Relaxed structures: R-3m RbYS2(0001) on I222 Ag2BaSnSe4(010)

4 cells of RbYS2(0001) on 1 of Ag2BaSnSe4(010), with [1-100] along [100]; the film is strained by +3.1% and +1.8% in the plane and −1.7% along its normal. The learned potential PET-MAD placed the film on the substrate, for up to three pairs of terminations. DFT then relaxed up to 6 Å on each side of the interface, with the rest of the substrate held and the rest of the film rigid, and the same atoms of each slab alone.

The interface (12 Ag, 6 Ba, 12 Rb, 24 S, 24 Se, 6 Sn and 12 Y atoms), relaxed in r2SCAN+rVV10:
96
Lattice="7.139 0 0 0 8.3494 0 0 0 60.48" pbc="T T F"
Se 5.75 1.61 7.284
Se 1.395 6.733 7.291
Sn 0.005 0.002 8.65
Ag 3.738 1.453 8.825
Ag 3.413 6.893 8.823
Ba 0.001 4.172 8.936
Se 1.546 1.433 10.147
Se 5.599 6.924 10.152
Se 5.044 2.707 11.107
Se 2.097 5.639 11.107
Ba 3.57 0 12.562
Ag 0 2.683 12.562
Sn 3.57 4.175 12.562
Ag 0 5.667 12.562
Se 2.105 2.722 14.041
Se 5.034 5.627 14.041
Se 5.674 1.453 14.823
Se 1.465 6.897 14.823
Sn 0 0 16.302
Ag 3.57 1.492 16.302
Ba 0 4.175 16.302
Ag 3.57 6.858 16.302
Se 1.465 1.453 17.78
Se 5.674 6.897 17.78
Se 5.034 2.722 18.562
Se 2.105 5.627 18.562
Ba 3.57 0 20.041
Ag 0 2.683 20.041
Sn 3.57 4.175 20.041
Ag 0 5.667 20.041
Se 2.105 2.722 21.519
Se 5.034 5.627 21.519
Se 5.674 1.453 22.302
Se 1.465 6.897 22.302
Ag 3.58 1.499 23.761
Ba 7.134 4.176 23.8
Ag 3.563 6.857 23.753
Sn 7.137 8.348 23.79
Se 1.492 1.488 25.236
Se 5.638 6.871 25.242
Se 5.158 2.766 26.301
Se 1.977 5.579 26.29
Ba 3.551 0.006 27.377
Ag 0.239 2.713 27.559
Ag 6.905 5.622 27.557
Sn 3.557 4.17 27.785
Se 4.921 5.862 29.127
Se 2.203 2.506 29.164
Rb 6.946 3.981 31.311
Rb 6.977 8.149 31.3
S 0.999 1.878 33.364
S 4.599 3.971 33.408
S 1.003 6.069 33.356
S 4.605 8.151 33.377
Y 5.748 1.888 34.809
Y 2.227 3.976 34.759
Y 5.749 6.061 34.804
Y 2.224 8.148 34.763
S 3.368 1.883 36.234
S 6.974 3.975 36.235
S 3.37 6.064 36.232
S 6.97 8.148 36.238
Rb 0.994 1.887 38.53
Rb 4.563 3.974 38.53
Rb 0.994 6.062 38.53
Rb 4.563 8.149 38.53
S 5.754 1.887 40.838
S 2.185 3.974 40.838
S 5.754 6.061 40.838
S 2.185 8.149 40.838
Y 3.374 1.887 42.276
Y 6.944 3.974 42.276
Y 3.374 6.062 42.276
Y 6.944 8.149 42.276
S 0.992 1.886 43.713
S 4.561 3.973 43.713
S 0.992 6.061 43.713
S 4.561 8.148 43.713
Rb 5.753 1.887 46.021
Rb 2.184 3.974 46.021
Rb 5.753 6.062 46.021
Rb 2.184 8.149 46.021
S 3.382 1.887 48.31
S 6.913 3.974 48.31
S 3.382 6.061 48.31
S 6.913 8.148 48.31
Y 1.003 1.883 49.729
Y 1.003 6.058 49.729
Y 4.525 3.968 49.778
Y 4.525 8.143 49.778
S 5.752 1.885 51.197
S 2.155 3.973 51.167
S 5.752 6.059 51.197
S 2.155 8.148 51.167
Rb 6.938 3.97 53.21
Rb 6.938 8.145 53.21

The strained slab of R-3m RbYS2(0001) alone (12 Rb, 24 S and 12 Y atoms), relaxed in r2SCAN+rVV10:
48
Lattice="7.139 0 0 0 8.3494 0 0 0 35.84" pbc="T T F"
Rb 6.942 3.982 7.02
Rb 6.941 8.155 7.02
S 0.996 1.894 8.979
S 4.587 3.982 9.014
S 0.996 6.069 8.979
S 4.587 8.156 9.014
Y 2.222 3.981 10.409
Y 2.221 8.156 10.409
Y 5.738 1.894 10.454
Y 5.738 6.068 10.454
S 3.361 1.895 11.866
S 6.968 3.982 11.868
S 3.361 6.069 11.866
S 6.968 8.157 11.868
Rb 0.992 1.896 14.174
Rb 4.561 3.984 14.174
Rb 0.992 6.071 14.174
Rb 4.561 8.158 14.174
S 5.752 1.896 16.482
S 2.183 3.984 16.482
S 5.752 6.071 16.482
S 2.183 8.158 16.482
Y 3.372 1.897 17.919
Y 6.941 3.984 17.919
Y 3.372 6.071 17.919
Y 6.941 8.159 17.919
S 0.99 1.895 19.357
S 4.559 3.983 19.357
S 0.99 6.07 19.357
S 4.559 8.158 19.357
Rb 5.751 1.896 21.665
Rb 2.181 3.984 21.665
Rb 5.751 6.071 21.665
Rb 2.181 8.158 21.665
S 3.38 1.896 23.954
S 6.911 3.983 23.954
S 3.38 6.071 23.954
S 6.911 8.158 23.954
Y 1.001 1.893 25.373
Y 4.523 3.978 25.422
Y 1.001 6.067 25.373
Y 4.523 8.152 25.422
S 5.75 1.894 26.84
S 2.152 3.982 26.811
S 5.75 6.069 26.84
S 2.152 8.157 26.811
Rb 6.936 3.979 28.854
Rb 6.936 8.154 28.854
